Relaxed structures from a DFT study of these cases:
- tricarbonyl(trimethylenemethane)ruthenium adsorbed on a full inhibitor layer of butanethiol (bound by BuSH + OH* → C4H9S* + H2O; 5.2 per nm²) on amorphous InGaZnO4 with 6.9 OH per nm²
- the reaction [C4H9S]* + Ru(tmm)(CO)3 → [C4H9S]Ru(tmm)(CO)2* + CO (Ru(tmm)(CO)3 = tricarbonyl(trimethylenemethane)ruthenium) at a full inhibitor layer of butanethiol (bound by BuSH + OH* → C4H9S* + H2O; 5.2 per nm²) on amorphous InGaZnO4 with 6.9 OH per nm²
- the reaction O-H* + Ru(tmm)(CO)3 → O-Ru(CO)3(tmm·H)* (Ru(tmm)(CO)3 = tricarbonyl(trimethylenemethane)ruthenium) at a full inhibitor layer of butanethiol (bound by BuSH + OH* → C4H9S* + H2O; 5.2 per nm²) on amorphous InGaZnO4 with 6.9 OH per nm²
- the reaction Ru(tmm)(CO)3 → Ru(tmm)(CO)2* + CO (Ru(tmm)(CO)3 = tricarbonyl(trimethylenemethane)ruthenium) at a full inhibitor layer of butanethiol (bound by BuSH + OH* → C4H9S* + H2O; 5.2 per nm²) on amorphous InGaZnO4 with 6.9 OH per nm²
- tricarbonyl(trimethylenemethane)ruthenium adsorbed on a full inhibitor layer of butanethiol (bound by BuSH + OH* → C4H9S* + H2O; 5.2 per nm²), less one molecule per cell, on amorphous InGaZnO4 with 6.9 OH per nm²
- the reaction [C4H9S]* + Ru(tmm)(CO)3 → [C4H9S]Ru(tmm)(CO)2* + CO (Ru(tmm)(CO)3 = tricarbonyl(trimethylenemethane)ruthenium) at a full inhibitor layer of butanethiol (bound by BuSH + OH* → C4H9S* + H2O; 5.2 per nm²), less one molecule per cell, on amorphous InGaZnO4 with 6.9 OH per nm²
- the reaction O-H* + Ru(tmm)(CO)3 → O-Ru(CO)3(tmm·H)* (Ru(tmm)(CO)3 = tricarbonyl(trimethylenemethane)ruthenium) at a full inhibitor layer of butanethiol (bound by BuSH + OH* → C4H9S* + H2O; 5.2 per nm²), less one molecule per cell, on amorphous InGaZnO4 with 6.9 OH per nm²
- the reaction Ru(tmm)(CO)3 → Ru(tmm)(CO)2* + CO (Ru(tmm)(CO)3 = tricarbonyl(trimethylenemethane)ruthenium) at a full inhibitor layer of butanethiol (bound by BuSH + OH* → C4H9S* + H2O; 5.2 per nm²), less one molecule per cell, on amorphous InGaZnO4 with 6.9 OH per nm²

They can include metastable forms and reference structures, such as a clean host or a free molecule. Learned potentials proposed many of the starting structures, and made any amorphous part.

A slab (C26Ga12H60In12O52RuS5Zn12), relaxed in r2SCAN+rVV10 with the first 49 atoms held:
180
Lattice="10.829 0 0 0.3179 10.7511 0 0 0 35" pbc="T T F"
H 6.159 1.301 6.038
H 9.985 6.903 6
O 6.706 1.677 6.732
H 1.831 8.44 6.737
O 10.09 6.826 6.95
O 8.868 9.608 7.05
H 6.772 5.285 7.134
O 2.513 8.651 7.381
H 3.297 10.146 7.561
Zn 3.717 7.121 7.902
Zn 6.086 3.032 8.03
O 6.423 4.947 7.963
O 2.601 5.678 8.016
In 7.698 0.346 8.124
Zn 0.766 6.134 8.088
Ga 9.493 8.29 8.071
O 3.888 10.652 8.162
O 5.386 7.717 8.442
O 4.489 2.702 9.114
O 0.259 7.92 9.051
O 1.716 3.176 9.243
Zn 1.709 9.127 9.236
Ga 4.83 9.322 9.173
O 7.258 2.042 9.269
In 2.622 1.39 9.402
H 9.552 5.044 9.396
O 10.501 5.272 9.447
O 6.345 10.305 9.376
O 8.415 7.617 9.45
In 3.377 4.463 9.578
In 6.727 6.307 9.645
O 9.246 10.389 9.787
O 0.994 0.127 9.881
O 3.435 8.629 10.243
In 5.629 1.426 10.6
O 8.09 4.944 10.619
O 4.987 5.459 10.582
Ga 10.218 0.599 10.681
O 9.913 2.411 10.734
Zn 8.079 2.971 10.749
In 10.23 7.105 10.838
In 7.68 9.351 10.783
In 0.573 3.853 10.89
O 3.678 0.929 11.12
O 2.184 5.177 11.183
Zn 4.381 7.154 11.381
O 6.287 7.765 11.385
O 6.467 2.804 11.964
Zn 2.419 8.977 11.968
O 0.596 8.512 11.759
O 6.615 0.12 11.956
O 10.361 5.436 12.186
Zn 5.654 4.578 12.327
O 8.8 8.289 12.33
O 1.558 2.365 12.384
O 10.02 0.32 12.529
Ga 8.637 4.923 12.553
Ga 2.972 1.212 12.776
O 3.333 7.408 12.941
Ga 10.272 9.297 12.987
O 7.079 5.752 13.148
In 2.357 5.467 13.226
Ga 7.137 7.62 13.165
O 8.772 3.135 13.336
O 2.787 10.271 13.357
In 6.624 1.379 13.559
In 10.672 2.165 13.556
O 4.177 4.555 13.678
O 4.416 1.625 13.86
O 5.958 8.806 14.054
Zn 4.057 8.702 14.231
H 0.903 7.412 14.418
O 1.156 6.46 14.577
O 11.065 8.905 14.568
O 0.698 3.816 14.699
O 7.702 0.179 14.883
Ga 4.561 3.191 14.851
O 6.428 3.029 14.986
O 8.965 5.195 14.959
O 8.149 7.943 15
Zn 1.671 10.171 15.038
Ga 8.184 3.526 15.146
O 0.299 1.003 15.287
Ga 7.066 9.437 15.426
Ga 10.81 5.374 15.54
Zn 9.189 0.746 16.089
Ga 8.25 6.475 16.125
Zn 10.083 8.508 16.133
O 9.233 2.638 16.306
S 3.273 9.187 16.312
In 0.709 2.656 16.61
H 1.615 7.44 16.625
S 3.393 2.631 16.717
O 9.984 6.733 16.741
H 3.252 6.819 16.716
C 2.597 7.629 17.045
O 0.784 4.734 17.14
O 9.788 9.998 17.245
H 6.984 1.09 17.321
S 6.685 5.744 17.467
H 4.067 4.788 17.587
S 6.684 9.495 17.615
H 8.967 9.801 17.734
H 5.338 0.892 17.922
H 0.363 5.13 17.911
C 6.364 0.541 18.035
C 3.627 3.898 18.034
H 2.626 4.158 18.371
H 9.558 3.796 18.584
C 2.539 7.708 18.556
H 5.503 3.231 18.821
H 8.7 5.935 18.805
H 4.425 8.685 18.796
O 3.288 0.078 18.922
S 10.854 1.814 18.901
H 2.031 6.798 18.904
H 4.509 6.959 18.882
H 1.905 8.551 18.852
C 7.651 5.763 19.052
C 4.477 3.379 19.174
C 3.909 7.816 19.2
H 7.562 4.75 19.447
H 7.887 0.35 19.547
C 6.869 0.751 19.457
H 4.104 2.407 19.504
C 9.741 3.163 19.454
H 6.955 1.833 19.611
H 7.195 7.783 19.632
C 2.447 0.224 19.697
H 8.797 2.66 19.669
H 10.788 5.782 19.718
H 1.27 4.622 19.954
H 4.74 5.348 19.953
H 9.902 9.882 20.022
C 7.166 6.78 20.067
C 4.457 4.366 20.332
H 6.125 6.58 20.316
C 0.377 5.049 20.425
H 6.125 9.867 20.377
H 4.992 0.653 20.474
H 0.417 8.71 20.481
C 5.973 0.185 20.552
C 10.189 3.948 20.672
H 3.433 4.468 20.704
C 3.852 7.915 20.714
C 10.755 9.66 20.652
Ru 1.023 0.689 20.826
H 3.22 8.753 21.013
H 6.406 3.853 21.14
H 9.297 4.392 21.12
H 9.017 7.064 21.125
H 4.838 8.091 21.146
H 3.45 7.007 21.169
C 7.994 6.741 21.347
H 10.578 3.251 21.417
H 9.135 1.105 21.517
C 5.372 3.967 21.479
H 1.392 6.637 21.512
C 1.945 2.05 21.707
H 8.059 5.711 21.708
C 0.765 5.768 21.711
H 5.057 3.019 21.915
C 10.863 10.261 21.937
C 6.517 0.408 21.955
C 10.011 0.824 22.085
H 6.719 1.466 22.136
H 7.247 8.624 22.105
H 7.768 10.621 22.121
H 10.706 6.118 22.242
H 5.361 4.716 22.273
O 2.502 2.81 22.377
H 1.313 5.1 22.378
H 1.836 9.149 22.427
C 7.404 7.604 22.45
C 1.319 10.09 22.562
H 5.8 0.074 22.708
H 6.438 7.212 22.777
H 10.147 1.336 23.031
H 8.062 7.644 23.32
H 1.505 10.591 23.506
